Relaxed crystal structures

Ca2PbBr6 (P-31m), relaxed in r2SCAN+rVV10:
{"group": "P-31m", "cell": {"a": 7.31, "c": 6.49}, "sites": [["Ca", "2c", "1/3", "2/3", 0], ["Pb", "1b", 0, 0, 0.5], ["Br", "6k", 0.3495, 0, 0.2489]]}

Ca2PbI6 (P-31m), relaxed in r2SCAN+rVV10:
{"group": "P-31m", "cell": {"a": 7.821, "c": 7.046}, "sites": [["Ca", "2c", "1/3", "2/3", 0], ["Pb", "1b", 0, 0, 0.5], ["I", "6k", 0.3473, 0, 0.2526]]}

BaSn2I6 (P-31m), relaxed in r2SCAN+rVV10:
{"group": "P-31m", "cell": {"a": 8.007, "c": 7.409}, "sites": [["Sn", "2c", "1/3", "2/3", 0], ["Ba", "1b", 0, 0, 0.5], ["I", "6k", 0.3605, 0, 0.25]]}

Li2HfI6 (P-31m), relaxed in r2SCAN+rVV10:
{"group": "P-31m", "cell": {"a": 7.188, "c": 6.821}, "sites": [["Li", "2c", "1/3", "2/3", 0], ["Hf", "1a", 0, 0, 0], ["I", "6k", 0.3218, 0, 0.244]]}

CaSn2Br6 (P-31m), relaxed in r2SCAN+rVV10:
{"group": "P-31m", "cell": {"a": 7.321, "c": 6.5}, "sites": [["Sn", "2c", "1/3", "2/3", 0], ["Ca", "1b", 0, 0, 0.5], ["Br", "6k", 0.3344, 0, 0.2612]]}

PbGe2Br6 (P-31m), relaxed in r2SCAN+rVV10:
{"group": "P-31m", "cell": {"a": 7.051, "c": 6.601}, "sites": [["Ge", "2c", "1/3", "2/3", 0], ["Pb", "1b", 0, 0, 0.5], ["Br", "6k", 0.3558, 0, 0.2455]]}

CaGe2Br6 (P-31m), relaxed in r2SCAN+rVV10:
{"group": "P-31m", "cell": {"a": 6.983, "c": 6.409}, "sites": [["Ge", "2c", "1/3", "2/3", 0], ["Ca", "1b", 0, 0, 0.5], ["Br", "6k", 0.3464, 0, 0.2514]]}

Cd2SnBr6 (P-31m), relaxed in r2SCAN:
{"group": "P-31m", "cell": {"a": 7.057, "c": 6.527}, "sites": [["Cd", "2c", "1/3", "2/3", 0], ["Sn", "1b", 0, 0, 0.5], ["Br", "6k", 0.3517, 0, 0.2424]]}

Li2TiCl6 (P-31m), relaxed in r2SCAN:
{"group": "P-31m", "cell": {"a": 6.157, "c": 5.591}, "sites": [["Li", "2c", "1/3", "2/3", 0], ["Ti", "1b", 0, 0, 0.5], ["Cl", "6k", 0.3144, 0, 0.2603]]}

Na2TiBr6 (P-31m), relaxed in r2SCAN:
{"group": "P-31m", "cell": {"a": 6.916, "c": 6.227}, "sites": [["Na", "2c", "1/3", "2/3", 0], ["Ti", "1b", 0, 0, 0.5], ["Br", "6k", 0.3004, 0, 0.2711]]}

Li2PdCl6 (P-31m), relaxed in r2SCAN+rVV10:
{"group": "P-31m", "cell": {"a": 6.035, "c": 5.595}, "sites": [["Li", "2c", "1/3", "2/3", 0], ["Pd", "1b", 0, 0, 0.5], ["Cl", "6k", 0.3208, 0, 0.2655]]}

Na2ZrI6 (P-31m), relaxed in r2SCAN:
{"group": "P-31m", "cell": {"a": 7.617, "c": 6.929}, "sites": [["Na", "2c", "1/3", "2/3", 0], ["Zr", "1b", 0, 0, 0.5], ["I", "6k", 0.3114, 0, 0.2659]]}

Ag2ZrCl6 (P-31m), relaxed in r2SCAN:
{"group": "P-31m", "cell": {"a": 6.519, "c": 5.972}, "sites": [["Ag", "2c", "1/3", "2/3", 0], ["Zr", "1b", 0, 0, 0.5], ["Cl", "6k", 0.3134, 0, 0.2636]]}

Ag2ZrBr6 (P-31m), relaxed in r2SCAN+rVV10:
{"group": "P-31m", "cell": {"a": 6.788, "c": 6.249}, "sites": [["Ag", "2c", "1/3", "2/3", 0], ["Zr", "1b", 0, 0, 0.5], ["Br", "6k", 0.3205, 0, 0.2623]]}

Ag2TiCl6 (P-31m), relaxed in r2SCAN+rVV10:
{"group": "P-31m", "cell": {"a": 6.313, "c": 5.799}, "sites": [["Ag", "2c", "1/3", "2/3", 0], ["Ti", "1b", 0, 0, 0.5], ["Cl", "6k", 0.3074, 0, 0.2703]]}

Ag2ZrBr6 (P-31c), relaxed in r2SCAN+rVV10:
{"group": "P-31c", "cell": {"a": 6.885, "c": 12.416}, "sites": [["Zr", "2d", "2/3", "1/3", 0.25], ["Ag", "2c", "1/3", "2/3", 0.25], ["Ag", "2b", 0, 0, 0], ["Br", "12i", 0.3557, 0.0225, 0.1256]]}

Ag2ZrBr6 (C2/m), relaxed in r2SCAN+rVV10:
{"group": "C2/m", "cell": {"a": 6.849, "b": 11.56, "c": 6.846, "beta": 99.34}, "sites": [["Zr", "2a", 0, 0, 0], ["Ag", "4i", 0.7817, 0, 0.4499], ["Br", "4i", 0.36, 0, 0.219], ["Br", "8j", 0.8874, 0.1674, 0.2195]]}
